Relaxed structures: PdSnS

One point defect at a time was put into PdSnS: S vacancy; S-on-Pd antisite; Sn vacancy. The perfect cell has 24 atoms. Its lattice was held, and the atoms relaxed.

PdSnS (P213), relaxed in PBEsol (VASP):
{"group": "P2_13", "cell": {"a": 6.108}, "sites": [["Pd", "4a", 0.0153, 0.0153, 0.0153], ["S", "4a", 0.1223, 0.8777, 0.3777], ["Sn", "4a", 0.1183, 0.6183, 0.8817]]}

PdSnS (P213), relaxed in SOGGA (VASP):
{"group": "P2_13", "cell": {"a": 6.077}, "sites": [["Pd", "4a", 0.0163, 0.0163, 0.0163], ["S", "4a", 0.1226, 0.8774, 0.3774], ["Sn", "4a", 0.1188, 0.6188, 0.8812]]}

PdSnS (P213), relaxed in TPSS (VASP):
{"group": "P2_13", "cell": {"a": 6.173}, "sites": [["Pd", "4a", 0.0121, 0.0121, 0.0121], ["S", "4a", 0.1226, 0.8774, 0.3774], ["Sn", "4a", 0.118, 0.618, 0.882]]}

A neutral S vacancy in PdSnS (P213), 24-atom cell, relaxed in r2SCAN (VASP):
{"group": "R3", "cell": {"a": 8.732, "c": 21.39}, "sites": [["Pd", "3a", 0, 0, 0.0058], ["Pd", "3a", 0, 0, 0.5067], ["Pd", "9b", 0.0038, 0.4836, 0.9979], ["Pd", "9b", 0.01, 0.4961, 0.4983], ["S", "3a", 0, 0, 0.8128], ["S", "9b", 0.0059, 0.2512, 0.0636], ["S", "9b", 0.0107, 0.2557, 0.5645], ["Sn", "3a", 0, 0, 0.1823], ["Sn", "3a", 0, 0, 0.6932], ["Sn", "9b", 0.0821, 0.6719, 0.6048], ["Sn", "9b", 0.0935, 0.6756, 0.1004]]}

A neutral S vacancy in PdSnS (P213), 24-atom cell, relaxed in PBEsol (VASP):
{"group": "R3", "cell": {"a": 8.639, "c": 21.16}, "sites": [["Pd", "3a", 0, 0, 0.0078], ["Pd", "3a", 0, 0, 0.5086], ["Pd", "9b", 0.0079, 0.481, 0.997], ["Pd", "9b", 0.0126, 0.4931, 0.4975], ["S", "3a", 0, 0, 0.8121], ["S", "9b", 0.0048, 0.2501, 0.0635], ["S", "9b", 0.0109, 0.2558, 0.564], ["Sn", "3a", 0, 0, 0.1851], ["Sn", "3a", 0, 0, 0.6907], ["Sn", "9b", 0.0001, 0.7458, 0.9387], ["Sn", "9b", 0.0916, 0.6722, 0.1008]]}

A neutral S vacancy in PdSnS (P213), 24-atom cell, relaxed in SOGGA (VASP):
{"group": "R3", "cell": {"a": 8.595, "c": 21.052}, "sites": [["Pd", "3a", 0, 0, 0.0084], ["Pd", "3a", 0, 0, 0.5092], ["Pd", "9b", 0.01, 0.4807, 0.9967], ["Pd", "9b", 0.0135, 0.4926, 0.4973], ["S", "3a", 0, 0, 0.8117], ["S", "9b", 0.0041, 0.2495, 0.0636], ["S", "9b", 0.0111, 0.256, 0.5639], ["Sn", "3a", 0, 0, 0.1863], ["Sn", "3a", 0, 0, 0.6897], ["Sn", "9b", 0.0014, 0.7464, 0.9389], ["Sn", "9b", 0.0915, 0.6719, 0.1008]]}

A neutral S vacancy in PdSnS (P213), 24-atom cell, relaxed in TPSS (VASP):
{"group": "R3", "cell": {"a": 8.73, "c": 21.383}, "sites": [["Pd", "3a", 0, 0, 0.0064], ["Pd", "3a", 0, 0, 0.5075], ["Pd", "9b", 0.0089, 0.486, 0.9975], ["Pd", "9b", 0.0109, 0.4959, 0.4981], ["S", "3a", 0, 0, 0.812], ["S", "9b", 0.0042, 0.2505, 0.0636], ["S", "9b", 0.0096, 0.2558, 0.5643], ["Sn", "3a", 0, 0, 0.1828], ["Sn", "3a", 0, 0, 0.6901], ["Sn", "9b", 0.0809, 0.6682, 0.6053], ["Sn", "9b", 0.0918, 0.6727, 0.1011]]}

A neutral S-on-Pd antisite in PdSnS (P213), 24-atom cell, relaxed in r2SCAN (VASP):
{"group": "R3", "cell": {"a": 8.732, "c": 21.39}, "sites": [["Pd", "3a", 0, 0, 0.5085], ["Pd", "9b", 0.0099, 0.4945, 0.498], ["Pd", "9b", 0.01, 0.5007, 0.0014], ["S", "3a", 0, 0, 0.3108], ["S", "3a", 0, 0, 0.8129], ["S", "3a", 0, 0, 0.9794], ["S", "9b", 0.0006, 0.2739, 0.0666], ["S", "9b", 0.0043, 0.256, 0.5652], ["Sn", "3a", 0, 0, 0.1902], ["Sn", "3a", 0, 0, 0.695], ["Sn", "9b", 0.077, 0.6813, 0.5991], ["Sn", "9b", 0.097, 0.6891, 0.1042]]}

A neutral S-on-Pd antisite in PdSnS (P213), 24-atom cell, relaxed in PBEsol (VASP):
{"group": "R3", "cell": {"a": 8.639, "c": 21.16}, "sites": [["Pd", "3a", 0, 0, 0.5102], ["Pd", "9b", 0.0122, 0.4981, 0.0002], ["Pd", "9b", 0.0123, 0.4919, 0.4975], ["S", "3a", 0, 0, 0.3113], ["S", "3a", 0, 0, 0.8135], ["S", "3a", 0, 0, 0.9844], ["S", "9b", 0.0029, 0.2547, 0.565], ["S", "9b", 0.0623, 0.3949, 0.7325], ["Sn", "3a", 0, 0, 0.1892], ["Sn", "3a", 0, 0, 0.6936], ["Sn", "9b", 0.0763, 0.6777, 0.5997], ["Sn", "9b", 0.0946, 0.6851, 0.1044]]}

A neutral S-on-Pd antisite in PdSnS (P213), 24-atom cell, relaxed in SOGGA (VASP):
{"group": "R3", "cell": {"a": 8.595, "c": 21.052}, "sites": [["Pd", "3a", 0, 0, 0.5107], ["Pd", "9b", 0.0127, 0.4974, 0], ["Pd", "9b", 0.0129, 0.4913, 0.4974], ["S", "3a", 0, 0, 0.3114], ["S", "3a", 0, 0, 0.8137], ["S", "3a", 0, 0, 0.9852], ["S", "9b", 0.0025, 0.2545, 0.5649], ["S", "9b", 0.0635, 0.3955, 0.7323], ["Sn", "3a", 0, 0, 0.1891], ["Sn", "3a", 0, 0, 0.6934], ["Sn", "9b", 0.0762, 0.6773, 0.5998], ["Sn", "9b", 0.0943, 0.6846, 0.1044]]}

A neutral S-on-Pd antisite in PdSnS (P213), 24-atom cell, relaxed in TPSS (VASP):
{"group": "R3", "cell": {"a": 8.73, "c": 21.383}, "sites": [["Pd", "3a", 0, 0, 0.509], ["Pd", "9b", 0.0099, 0.4941, 0.4979], ["Pd", "9b", 0.0101, 0.4996, 0.0012], ["S", "3a", 0, 0, 0.3116], ["S", "3a", 0, 0, 0.8137], ["S", "3a", 0, 0, 0.9805], ["S", "9b", 0.0022, 0.255, 0.565], ["S", "9b", 0.0625, 0.3952, 0.7327], ["Sn", "3a", 0, 0, 0.1895], ["Sn", "3a", 0, 0, 0.6942], ["Sn", "9b", 0.0745, 0.6788, 0.5992], ["Sn", "9b", 0.0954, 0.6857, 0.1045]]}

A neutral Sn vacancy in PdSnS (P213), 24-atom cell, relaxed in r2SCAN (VASP):
{"group": "R3", "cell": {"a": 8.732, "c": 21.39}, "sites": [["Pd", "3a", 0, 0, 0.0072], ["Pd", "3a", 0, 0, 0.507], ["Pd", "9b", 0.0122, 0.4926, 0.9973], ["Pd", "9b", 0.0212, 0.4991, 0.4971], ["S", "3a", 0, 0, 0.3036], ["S", "3a", 0, 0, 0.8154], ["S", "9b", 0.0021, 0.2563, 0.5632], ["S", "9b", 0.0063, 0.2502, 0.0659], ["Sn", "3a", 0, 0, 0.6906], ["Sn", "9b", 0.0914, 0.6749, 0.1015], ["Sn", "9b", 0.092, 0.6801, 0.6035]]}

A neutral Sn vacancy in PdSnS (P213), 24-atom cell, relaxed in PBEsol (VASP):
{"group": "R3", "cell": {"a": 8.639, "c": 21.16}, "sites": [["Pd", "3a", 0, 0, 0.0085], ["Pd", "3a", 0, 0, 0.5091], ["Pd", "9b", 0.0142, 0.4889, 0.9971], ["Pd", "9b", 0.0208, 0.4938, 0.4964], ["S", "3a", 0, 0, 0.3034], ["S", "3a", 0, 0, 0.8157], ["S", "9b", 0.0007, 0.2548, 0.563], ["S", "9b", 0.0047, 0.2497, 0.0651], ["Sn", "3a", 0, 0, 0.6902], ["Sn", "9b", 0.0884, 0.6753, 0.6035], ["Sn", "9b", 0.0893, 0.6722, 0.1023]]}

A neutral Sn vacancy in PdSnS (P213), 24-atom cell, relaxed in SOGGA (VASP):
{"group": "R3", "cell": {"a": 8.595, "c": 21.052}, "sites": [["Pd", "3a", 0, 0, 0.0089], ["Pd", "3a", 0, 0, 0.5097], ["Pd", "9b", 0.0147, 0.488, 0.997], ["Pd", "9b", 0.0201, 0.4924, 0.4963], ["S", "3a", 0, 0, 0.3028], ["S", "3a", 0, 0, 0.8162], ["S", "9b", 0.0004, 0.2543, 0.5629], ["S", "9b", 0.0046, 0.2497, 0.0649], ["Sn", "3a", 0, 0, 0.6904], ["Sn", "9b", 0.088, 0.6746, 0.6036], ["Sn", "9b", 0.0888, 0.6713, 0.1024]]}

A neutral Sn vacancy in PdSnS (P213), 24-atom cell, relaxed in TPSS (VASP):
{"group": "R3", "cell": {"a": 8.73, "c": 21.383}, "sites": [["Pd", "3a", 0, 0, 0.007], ["Pd", "3a", 0, 0, 0.5074], ["Pd", "9b", 0.0123, 0.4911, 0.9973], ["Pd", "9b", 0.0185, 0.4968, 0.497], ["S", "3a", 0, 0, 0.3035], ["S", "3a", 0, 0, 0.8166], ["S", "9b", 0.0013, 0.2553, 0.5629], ["S", "9b", 0.0051, 0.2499, 0.0652], ["Sn", "3a", 0, 0, 0.6902], ["Sn", "9b", 0.0896, 0.6713, 0.1019], ["Sn", "9b", 0.0896, 0.6763, 0.6038]]}
